Relaxed point defects in KTe2MgLi (P3m1)

Each is one defect in a periodic cell, named by the atoms that it adds and removes. Nearby atoms may have rearranged, and its site needn't be the most stable one. Unless it was free, the lattice is the bulk crystal's, which may come from another functional.

Mg in place of one Te atom (K10Li10Mg11Te19, charge +1, atomic moments summing to 0.2 μB), relaxed in r2SCAN:
50
Lattice="-7.0037 -4.0436 -8.3643 -11.6728 4.0436 0 4.6691 8.0871 -8.3643" pbc="T T T"
Te -4.598 2.817 -14.395
Te -7.085 6.814 -14.38
Te -11.749 6.851 -14.393
Li -14.015 5.266 -13.614
Li -9.371 5.409 -13.638
Li -4.949 5.473 -13.499
Li -11.412 9.497 -13.473
Mg -2.341 4.269 -13.387
Mg -2.327 6.689 -11.868
Mg -13.979 2.65 -11.646
Mg -9.339 2.722 -11.649
Mg -4.608 2.774 -11.564
Mg -11.784 6.838 -11.561
Mg -7.111 6.782 -11.619
Te -11.644 1.339 -10.683
Te -6.974 1.396 -10.687
Te -9.428 5.43 -10.697
Te -6.982 9.458 -10.693
Te -14.025 5.317 -10.639
Te -4.788 5.471 -10.64
Te 0.104 5.486 -10.598
K -14.007 0.072 -8.259
K -2.331 4.112 -8.274
K -0.025 8.168 -8.251
K -9.36 0.011 -8.217
K -4.663 -0.018 -8.215
K -11.671 4.073 -8.227
K -7.032 4.075 -8.245
K -9.285 8.103 -8.231
K -4.653 8.104 -8.241
Te -4.664 2.694 -6.065
Te 0.039 2.77 -6.052
Te -9.33 2.681 -6.049
Te -13.985 2.783 -6.003
Te -6.979 6.726 -6.02
Te -2.316 6.793 -6.02
Li -2.295 1.434 -5.356
Li -9.333 5.406 -5.361
Li -4.636 5.401 -5.353
Li -11.678 1.398 -5.321
Li -0.01 5.437 -5.309
Li -6.989 1.565 -5.242
Mg -9.323 2.694 -3.31
Mg -4.651 2.713 -3.32
Mg 0.037 2.761 -3.325
Mg -13.948 2.786 -3.249
Te -6.987 1.325 -2.399
Te -2.302 1.436 -2.327
Te -9.334 5.394 -2.342
K -11.673 4.031 -0.12

Mg in place of one Te atom (K10Li10Mg11Te19, charge -1, atomic moments summing to 0.3 μB), relaxed in r2SCAN:
50
Lattice="-7.0037 -4.0436 -8.3643 -11.6728 4.0436 0 4.6691 8.0871 -8.3643" pbc="T T T"
K -2.34 4.065 -16.561
Te -4.672 2.693 -14.382
Te -11.663 6.706 -14.395
Te -7.009 6.74 -14.376
Li -13.999 5.388 -13.681
Li -9.341 5.351 -13.69
Li 0.069 5.354 -13.661
Li -4.671 5.389 -13.626
Mg -9.313 2.644 -11.643
Mg -14.011 2.684 -11.648
Mg -4.672 2.672 -11.649
Mg -7.053 6.726 -11.639
Mg -11.615 6.753 -11.614
Mg -2.411 6.767 -11.47
Te -11.664 1.343 -10.655
Te -6.985 1.317 -10.661
Te -14.044 5.343 -10.682
Te -9.319 5.302 -10.676
Te -6.907 9.419 -10.671
Te -4.796 5.348 -10.649
Mg -0.067 5.422 -10.526
K -9.29 8.074 -8.269
K -9.272 -0.052 -8.166
K -14.012 0.037 -8.202
K -4.69 -0.041 -8.162
K -7.018 3.997 -8.212
K -2.424 3.998 -8.244
K -11.672 4.057 -8.25
K -4.627 8.043 -8.228
K -0.009 8.143 -8.236
Te 0.005 2.698 -6.055
Te -13.962 2.712 -6.013
Te -9.333 2.693 -6.022
Te -4.678 2.674 -5.984
Te -6.996 6.721 -6.02
Te -2.328 6.696 -6.006
Te -6.993 -1.364 -5.918
Li -9.344 5.398 -5.353
Li 0.014 5.381 -5.381
Li -11.645 1.345 -5.313
Li -2.322 1.337 -5.306
Li -4.667 5.372 -5.306
Li -7.001 1.325 -5.246
Mg -9.321 2.737 -3.279
Mg -0.002 2.709 -3.318
Mg -13.986 2.587 -3.226
Mg -4.641 2.686 -3.249
Te -2.288 1.37 -2.321
Te -7.022 1.462 -2.273
Te -9.356 5.419 -2.313

Mg in place of one Te atom (K10Li10Mg11Te19, charge -3, atomic moments summing to 0.3 μB), relaxed in r2SCAN:
50
Lattice="-7.0037 -4.0436 -8.3643 -11.6728 4.0436 0 4.6691 8.0871 -8.3643" pbc="T T T"
K -2.377 4.008 -16.591
Te -4.65 2.706 -14.353
Te -11.697 6.685 -14.418
Te -7.046 6.744 -14.383
Li -13.984 5.373 -13.652
Li -9.406 5.368 -13.652
Li -4.676 5.424 -13.624
Li 0.016 5.369 -13.477
Mg -14.054 2.641 -11.651
Mg -9.288 2.651 -11.64
Mg -4.648 2.713 -11.628
Mg -7.092 6.718 -11.633
Mg -11.709 6.943 -11.522
Mg -2.158 6.617 -11.45
Te -11.675 1.348 -10.678
Te -6.952 1.338 -10.661
Te -14.106 5.249 -10.688
Te -9.341 5.262 -10.687
Te -4.817 5.375 -10.682
Te -6.846 9.405 -10.708
Mg 0.019 5.382 -10.296
K -7.012 4.021 -8.255
K -2.376 4.005 -8.314
K -11.705 4.102 -8.269
K -4.554 8.05 -8.292
K -9.259 8.076 -8.301
K 0.015 8.131 -8.285
K -4.68 -0.079 -8.171
K -14.061 0.023 -8.182
K -9.325 -0.014 -8.2
Te -9.336 2.695 -6.056
Te -7.035 -1.355 -5.991
Te -13.971 2.715 -6.019
Te -4.659 2.677 -6.023
Te 0.023 2.697 -6.031
Te -6.983 6.698 -6.032
Te -2.324 6.701 -6.001
Li 0.035 5.395 -5.442
Li -6.997 1.303 -5.272
Li -2.296 1.317 -5.282
Li -11.691 1.366 -5.281
Li -9.351 5.375 -5.35
Li -4.649 5.374 -5.319
Mg -9.294 2.687 -3.302
Mg -4.631 2.688 -3.274
Mg 0.025 2.751 -3.304
Mg -14.165 2.575 -3.116
Te -6.99 1.492 -2.329
Te -2.25 1.488 -2.328
Te -9.379 5.368 -2.329

Mg in place of one Li atom (K19Li18Mg20Te38, charge +1), relaxed in r2SCAN:
95
Lattice="2.3346 -12.1307 -8.3643 -9.3382 -8.0871 8.3643 -7.0037 12.1307 -8.3643" pbc="T T T"
K -4.722 -0.026 -16.633
Li -4.706 -2.701 -13.662
Mg -4.664 -5.409 -11.635
Mg -7.013 -1.352 -11.639
Mg -4.747 2.74 -11.577
Te -6.996 -6.737 -10.658
Te -2.337 -6.742 -10.658
Te -9.33 -2.689 -10.654
Te -4.676 -2.702 -10.651
Te -7.016 1.341 -10.649
K -9.285 -8.112 -8.267
K -11.675 -3.987 -8.266
K -4.658 -8.088 -8.201
K -0.028 -8.074 -8.237
K -2.335 -4.059 -8.183
K -6.983 -4.036 -8.232
K -9.343 0.007 -8.194
K -4.688 -0.013 -8.18
K -7.017 4.052 -8.184
Te 0.008 -13.471 -6.003
Te -11.669 -9.417 -5.988
Te -7.004 -9.428 -6
Te -2.313 -9.432 -5.997
Te -13.994 -5.397 -5.989
Te -9.354 -5.398 -5.989
Te -4.693 -5.392 -5.996
Te 0.008 -5.412 -5.999
Te -11.673 -1.359 -5.997
Te -7.017 -1.372 -5.996
Te -2.332 -1.349 -6.006
Te -9.336 2.696 -5.995
Te -4.67 2.694 -6.008
Te -6.99 6.763 -5.998
Li -9.295 -10.788 -5.293
Li -4.659 -10.783 -5.318
Li -0.026 -10.81 -5.295
Li -6.978 -6.766 -5.292
Mg -11.674 -6.737 -5.275
Li -2.342 -6.738 -5.315
Li -13.996 -2.658 -5.295
Li -9.35 -2.658 -5.291
Li -4.666 -2.695 -5.315
Li -7.005 1.342 -5.321
Li -2.334 1.349 -5.32
Li -11.67 1.351 -5.32
Li -9.333 5.396 -5.323
Li -4.668 5.389 -5.32
Mg -9.342 -13.499 -3.27
Mg -4.669 -13.474 -3.275
Mg -6.988 -9.441 -3.268
Mg -2.35 -9.421 -3.268
Mg -4.651 -5.374 -3.266
Mg -0.019 -5.383 -3.27
Mg -11.671 -1.333 -3.267
Mg -6.98 -1.333 -3.266
Mg -2.335 -1.344 -3.278
Mg -14.007 2.698 -3.274
Mg -9.332 2.695 -3.273
Mg -4.672 2.695 -3.278
Mg -11.67 6.74 -3.274
Mg -11.668 -9.524 -3.211
Mg -9.258 -5.344 -3.21
Te -11.672 -6.739 -2.359
Te -7.005 -14.826 -2.297
Te -9.324 -10.794 -2.284
Te -4.669 -10.779 -2.288
Te -6.985 -6.744 -2.285
Te -2.336 -6.736 -2.285
Te -14.008 -2.684 -2.287
Te -9.333 -2.676 -2.283
Te -4.66 -2.689 -2.29
Te 0.002 -2.697 -2.297
Te -11.671 1.344 -2.29
Te -7.003 1.351 -2.294
Te -2.336 1.352 -2.298
Te -14.005 5.393 -2.275
K -14.008 -0.02 0.135
K -7.001 -12.13 0.169
K -9.316 -8.096 0.181
K -4.659 -8.086 0.173
K -11.671 -4.02 0.185
K -6.987 -4.035 0.177
K -2.339 -4.047 0.163
K -9.324 0.004 0.168
K -4.675 0.001 0.16
Te -6.998 -9.437 2.366
Te -9.339 -5.388 2.358
Te -4.664 -5.391 2.368
Te -11.683 -1.323 2.365
Te -6.998 -1.343 2.367
Li -9.334 -10.787 3.04
Li -7.001 -6.738 3.043
Li -9.337 -2.69 3.04
Li -4.668 -2.697 3.043
Mg -9.339 -5.393 5.086

Li in place of one Mg atom (K19Li20Mg18Te38, charge -1), relaxed in r2SCAN:
95
Lattice="2.3346 -12.1307 -8.3643 -9.3382 -8.0871 8.3643 -7.0037 12.1307 -8.3643" pbc="T T T"
K -4.668 0.036 -16.548
Li -4.668 -2.681 -13.677
Li -4.663 2.698 -11.66
Mg -4.67 -5.369 -11.646
Mg -7.025 -1.304 -11.621
Te -7.002 -6.735 -10.666
Te -2.336 -6.737 -10.667
Te -9.357 -2.712 -10.665
Te -4.669 -2.687 -10.663
Te -7.04 1.324 -10.635
K -4.67 0.035 -8.261
K -6.971 4.036 -8.258
K -9.353 -8.071 -8.193
K -4.653 -8.092 -8.203
K 0.032 -8.104 -8.182
K -11.703 -4.058 -8.182
K -7.006 -4.045 -8.207
K -2.327 -4.047 -8.21
K -9.335 -0.001 -8.223
Te -0.004 -13.478 -5.994
Te -11.667 -9.433 -5.993
Te -7.005 -9.432 -6.006
Te -2.336 -9.439 -5.991
Te -14.005 -5.39 -6.04
Te -9.326 -5.39 -5.996
Te -4.659 -5.396 -6.009
Te 0.005 -5.385 -5.996
Te -11.668 -1.337 -5.995
Te -6.997 -1.348 -6.011
Te -2.344 -1.344 -6.02
Te -9.328 2.707 -6.016
Te -4.673 2.701 -6.009
Te -7.005 6.74 -6.014
Li -9.345 -10.782 -5.32
Li -4.665 -10.775 -5.314
Li 0.069 -10.745 -5.272
Li -11.733 -6.7 -5.278
Li -7.001 -6.732 -5.315
Li -2.312 -6.748 -5.307
Li -14.001 -2.769 -5.276
Li -9.346 -2.696 -5.316
Li -4.669 -2.7 -5.33
Li -7.002 1.347 -5.336
Li -2.341 1.349 -5.336
Li -11.667 1.351 -5.327
Li -9.335 5.399 -5.333
Li -4.674 5.396 -5.334
Mg -9.339 -13.476 -3.288
Mg -4.674 -13.479 -3.277
Mg -2.302 -9.471 -3.253
Mg -11.657 -9.385 -3.258
Mg -7.007 -9.435 -3.272
Mg -9.363 -5.422 -3.259
Mg -4.645 -5.401 -3.274
Mg 0.056 -5.389 -3.259
Mg -7.012 -1.352 -3.282
Mg -11.718 -1.345 -3.261
Mg -2.334 -1.341 -3.289
Mg -14.008 2.7 -3.286
Mg -9.339 2.706 -3.286
Mg -4.671 2.703 -3.284
Mg -11.677 6.741 -3.283
Te -7.009 -14.832 -2.317
Te -9.329 -10.796 -2.301
Te -4.687 -10.789 -2.301
Te -11.628 -6.755 -2.278
Te -6.978 -6.739 -2.3
Te -2.316 -6.735 -2.302
Te -9.338 -2.692 -2.303
Te -4.665 -2.69 -2.304
Te -0.004 -2.665 -2.306
Te -14 -2.642 -2.273
Te -11.664 1.377 -2.302
Te -7.003 1.352 -2.304
Te -2.341 1.354 -2.316
Te -14.007 5.392 -2.317
K -9.348 -8.08 0.131
K -4.656 -8.084 0.145
K -11.705 -4.054 0.105
K -7.013 -4.039 0.148
K -14.012 0.009 0.137
K -9.345 0.003 0.147
K -7.004 -12.149 0.167
K -2.323 -4.029 0.153
K -4.651 0.012 0.166
Te -7.004 -9.428 2.346
Te -9.347 -5.385 2.35
Te -4.672 -5.389 2.347
Te -11.677 -1.351 2.345
Te -7.004 -1.344 2.354
Li -9.342 -10.783 3.038
Li -7.009 -6.735 3.033
Li -9.343 -2.691 3.033
Li -4.664 -2.69 3.046
Mg -9.34 -5.391 5.081
